Relaxed crystal structures

Fe6GaAs (P-6m2), relaxed in r2SCAN:
{"group": "P-6m2", "cell": {"a": 5.191, "c": 4.248}, "sites": [["Ga", "1c", "1/3", "2/3", 0], ["As", "1f", "2/3", "1/3", 0.5], ["Fe", "3j", 0.8406, 0.1594, 0], ["Fe", "3k", 0.1606, 0.8394, 0.5]]}

MnFe2As (Fm-3m), relaxed in r2SCAN:
{"group": "Fm-3m", "cell": {"a": 5.718}, "sites": [["As", "4a", 0, 0, 0], ["Mn", "4b", 0.5, 0.5, 0.5], ["Fe", "8c", 0.25, 0.25, 0.25]]}
